Relaxed structures: P63/mmc Ti3Al(10-10) on P63/mmc Hf(10-11)

2 cells of Ti3Al(10-10) on 3 of Hf(10-11), with [1-21-3] along [1-10-1]; the film is strained by +3.2% and −0.2% in the plane and −0.6% along its normal. The learned potential PET-MAD placed the film on the substrate, for up to three pairs of terminations. DFT then relaxed up to 6 Å on each side of the interface, with the rest of the substrate held and the rest of the film rigid, and the same atoms of each slab alone.

The interface (12 Al, 30 Hf and 36 Ti atoms), relaxed in r2SCAN+rVV10:
78
Lattice="-4.7741 -5.7287 0 4.7741 -5.7287 0 0 0 38.4" pbc="T T F"
Hf 0.001 -10.298 6.678
Hf -1.591 -4.57 6.678
Hf 1.592 -4.57 6.678
Hf -3.187 -7.151 7.046
Hf -0.004 -7.151 7.046
Hf 3.179 -7.151 7.046
Hf -1.589 -9.029 8.929
Hf 1.594 -9.029 8.929
Hf 0.003 -3.3 8.929
Hf -1.594 -5.935 9.403
Hf 1.588 -5.935 9.403
Hf -0.003 -0.206 9.403
Hf 0 -7.722 11.416
Hf -1.591 -1.994 11.416
Hf 1.591 -1.994 11.416
Hf -3.183 -4.637 11.819
Hf 0 -4.637 11.819
Hf 3.183 -4.637 11.819
Hf 1.582 -6.376 13.791
Hf -1.541 -6.407 13.883
Hf -0.041 -0.706 13.917
Hf -0.015 -9.084 14.177
Hf -1.577 -3.342 14.193
Hf 1.589 -3.302 14.27
Hf -3.192 -5.122 16.222
Hf 1.582 -7.775 16.373
Hf 3.206 -5.102 16.415
Hf -0.023 -5.1 16.522
Hf -1.553 -7.748 16.614
Hf -0.049 -2.045 16.724
Al 1.73 -3.62 18.61
Ti 1.79 -6.438 18.732
Al -2.889 -3.607 18.711
Ti -3.03 -6.487 18.776
Ti -0.589 -10.689 19.337
Ti -0.566 -7.936 19.39
Ti -0.604 -5.04 19.453
Ti -0.603 -2.172 19.527
Ti 1.796 -7.955 21.137
Ti -2.98 -5.012 21.11
Ti 1.81 -5.013 21.124
Ti 1.813 -2.254 21.14
Al -0.579 -9.355 21.884
Ti -0.58 -6.49 21.904
Al -0.583 -3.632 21.918
Ti -0.572 -0.764 21.905
Al -2.968 -6.492 23.549
Al 1.806 -6.492 23.549
Ti -2.968 -3.628 23.515
Ti 1.806 -3.628 23.515
Ti -0.58 -7.899 24.348
Ti -0.58 -2.171 24.348
Ti -0.581 -5.084 24.351
Ti 4.193 -5.084 24.351
Ti 1.806 -7.896 26.037
Ti -2.967 -5.088 26.038
Ti 1.807 -5.088 26.038
Ti 1.806 -2.168 26.037
Al -0.581 -6.492 26.838
Al -0.581 -0.764 26.838
Ti -0.58 -9.356 26.873
Ti -0.58 -3.627 26.873
Ti -2.967 -6.489 28.462
Ti 1.807 -6.489 28.462
Al -2.972 -3.627 28.475
Al 1.802 -3.627 28.475
Ti -0.582 -7.928 29.293
Ti -0.581 -5.055 29.296
Ti 4.193 -5.055 29.296
Ti -0.582 -2.199 29.293
Ti 1.808 -7.959 30.928
Ti -2.963 -5.023 30.927
Ti 1.811 -5.023 30.927
Ti 1.808 -2.23 30.928
Al -0.581 -9.353 31.723
Ti -0.581 -6.488 31.731
Al -0.581 -3.624 31.723
Ti -0.581 -0.759 31.731

The strained slab of P63/mmc Ti3Al(10-10) alone (12 Al and 36 Ti atoms), relaxed in r2SCAN+rVV10:
48
Lattice="-4.7741 -5.7287 0 4.7741 -5.7287 0 0 0 26.88" pbc="T T F"
Ti -2.972 -6.487 6.873
Ti 1.802 -6.487 6.874
Al -2.971 -3.623 6.91
Al 1.803 -3.623 6.91
Ti -0.584 -7.935 7.72
Ti -0.584 -5.04 7.72
Ti 4.19 -5.04 7.72
Ti -0.584 -2.206 7.72
Ti 1.804 -7.94 9.358
Ti -2.97 -5.036 9.358
Ti 1.804 -5.036 9.358
Ti 1.804 -2.211 9.358
Al -0.583 -9.352 10.136
Al -0.583 -3.623 10.136
Ti -0.583 -6.487 10.177
Ti -0.583 -0.759 10.177
Al -2.97 -6.488 11.793
Al 1.804 -6.488 11.793
Ti -2.97 -3.624 11.759
Ti 1.804 -3.623 11.759
Ti -0.583 -7.895 12.592
Ti -0.583 -5.08 12.595
Ti 4.191 -5.08 12.595
Ti -0.583 -2.166 12.592
Ti 1.803 -7.892 14.281
Ti -2.969 -5.084 14.282
Ti 1.805 -5.084 14.282
Ti 1.803 -2.163 14.281
Ti -0.583 -9.351 15.117
Al -0.583 -6.488 15.082
Ti -0.583 -3.623 15.117
Al -0.583 -0.759 15.082
Ti -2.969 -6.485 16.706
Ti 1.805 -6.485 16.706
Al -2.974 -3.622 16.719
Al 1.8 -3.622 16.719
Ti -0.584 -7.923 17.537
Ti -0.584 -5.051 17.54
Ti 4.19 -5.051 17.54
Ti -0.584 -2.195 17.537
Ti 1.806 -7.955 19.172
Ti -2.966 -5.019 19.171
Ti 1.808 -5.019 19.171
Ti 1.806 -2.226 19.172
Al -0.584 -9.349 19.967
Ti -0.583 -6.483 19.974
Al -0.584 -3.62 19.967
Ti -0.583 -0.754 19.974

The interface (12 Al, 30 Hf and 36 Ti atoms), relaxed in r2SCAN+rVV10:
78
Lattice="-4.7741 -5.7287 0 4.7741 -5.7287 0 0 0 38.4" pbc="T T F"
Hf 0.001 -10.298 6.733
Hf -1.591 -4.57 6.733
Hf 1.592 -4.57 6.733
Hf -3.187 -7.151 7.101
Hf -0.004 -7.151 7.101
Hf 3.179 -7.151 7.101
Hf -1.589 -9.029 8.985
Hf 1.594 -9.029 8.985
Hf 0.003 -3.3 8.985
Hf -1.594 -5.935 9.458
Hf 1.588 -5.935 9.458
Hf -0.003 -0.206 9.458
Hf 0 -7.722 11.472
Hf -1.591 -1.994 11.472
Hf 1.591 -1.994 11.472
Hf -3.183 -4.637 11.874
Hf 0 -4.637 11.874
Hf 3.183 -4.637 11.874
Hf 1.59 -6.39 13.791
Hf -1.552 -6.418 13.966
Hf -0.042 -0.69 13.966
Hf -0.041 -9.094 14.234
Hf -1.555 -3.365 14.233
Hf 1.59 -3.328 14.408
Hf 1.589 -7.681 16.324
Hf -3.186 -5.093 16.268
Hf -0.095 -5.085 16.505
Hf 3.271 -5.085 16.506
Hf -1.454 -7.803 16.797
Hf -0.143 -2.075 16.794
Ti 1.577 -9.198 18.73
Ti 1.579 -6.407 18.703
Ti 1.582 -3.549 18.689
Ti -3.192 -6.486 18.8
Ti -0.824 -4.947 19.419
Ti 3.983 -4.949 19.421
Al -0.808 -2.1 19.55
Al -0.809 -7.829 19.555
Ti 1.579 -7.84 21.125
Al -3.195 -4.967 21.124
Al 1.578 -4.97 21.123
Ti 1.578 -2.119 21.18
Ti -0.801 -9.313 21.912
Ti -0.812 -6.352 21.905
Ti 3.968 -6.353 21.905
Ti -0.816 -3.583 21.912
Ti 1.579 -9.297 23.598
Ti -3.196 -6.376 23.598
Ti 1.577 -6.376 23.598
Ti 1.579 -3.568 23.598
Ti -0.808 -7.836 24.433
Al -0.809 -4.973 24.398
Al 3.965 -4.973 24.398
Ti -0.808 -2.107 24.433
Al 1.578 -7.837 26.05
Ti -3.196 -4.972 26.016
Ti 1.578 -4.972 26.016
Al 1.578 -2.108 26.05
Ti -0.808 -9.244 26.849
Ti -0.808 -3.515 26.849
Ti -0.809 -6.429 26.851
Ti 3.965 -6.429 26.851
Ti 1.576 -9.245 28.544
Ti -3.197 -6.429 28.545
Ti 1.577 -6.428 28.545
Ti 1.576 -3.516 28.544
Al -0.812 -7.836 29.291
Al -0.812 -2.107 29.291
Ti -0.809 -4.972 29.397
Ti 3.965 -4.972 29.397
Ti 1.578 -7.836 30.902
Ti 1.578 -2.107 30.902
Al -3.198 -4.971 31.037
Al 1.576 -4.971 31.037
Ti -0.812 -9.184 31.665
Ti -0.811 -6.486 31.662
Ti 3.963 -6.486 31.662
Ti -0.812 -3.456 31.665

The strained slab of P63/mmc Ti3Al(10-10) alone (12 Al and 36 Ti atoms), relaxed in r2SCAN+rVV10:
48
Lattice="-4.7741 -5.7287 0 4.7741 -5.7287 0 0 0 25.92" pbc="T T F"
Ti 1.569 -9.366 6.527
Ti -3.205 -6.343 6.527
Ti 1.569 -6.344 6.527
Ti 1.569 -3.637 6.527
Al -0.818 -7.855 7.135
Al -0.818 -2.126 7.135
Ti -0.818 -4.99 7.278
Ti 3.956 -4.99 7.278
Ti 1.569 -7.855 8.784
Ti 1.569 -2.127 8.784
Al -3.205 -4.991 8.879
Al 1.569 -4.991 8.879
Ti -0.818 -9.327 9.646
Ti -0.818 -6.383 9.646
Ti 3.956 -6.383 9.646
Ti -0.818 -3.598 9.646
Ti 1.571 -9.316 11.335
Ti -3.204 -6.396 11.334
Ti 1.57 -6.396 11.334
Ti 1.571 -3.588 11.335
Al -0.817 -4.992 12.135
Al 3.957 -4.992 12.135
Ti -0.816 -7.855 12.17
Ti -0.816 -2.126 12.17
Al 1.57 -7.856 13.786
Ti -3.204 -4.992 13.752
Ti 1.57 -4.992 13.752
Al 1.57 -2.127 13.786
Ti -0.816 -9.263 14.585
Ti -0.817 -6.448 14.588
Ti 3.957 -6.448 14.588
Ti -0.816 -3.534 14.585
Ti 1.569 -9.264 16.28
Ti -3.205 -6.448 16.281
Ti 1.569 -6.448 16.281
Ti 1.569 -3.535 16.28
Al -0.819 -7.855 17.028
Al -0.819 -2.126 17.028
Ti -0.816 -4.992 17.134
Ti 3.958 -4.992 17.134
Ti 1.571 -7.855 18.639
Ti 1.571 -2.127 18.639
Al -3.205 -4.99 18.773
Al 1.569 -4.99 18.773
Ti -0.82 -9.204 19.401
Ti -0.819 -6.505 19.399
Ti 3.955 -6.505 19.399
Ti -0.82 -3.475 19.401
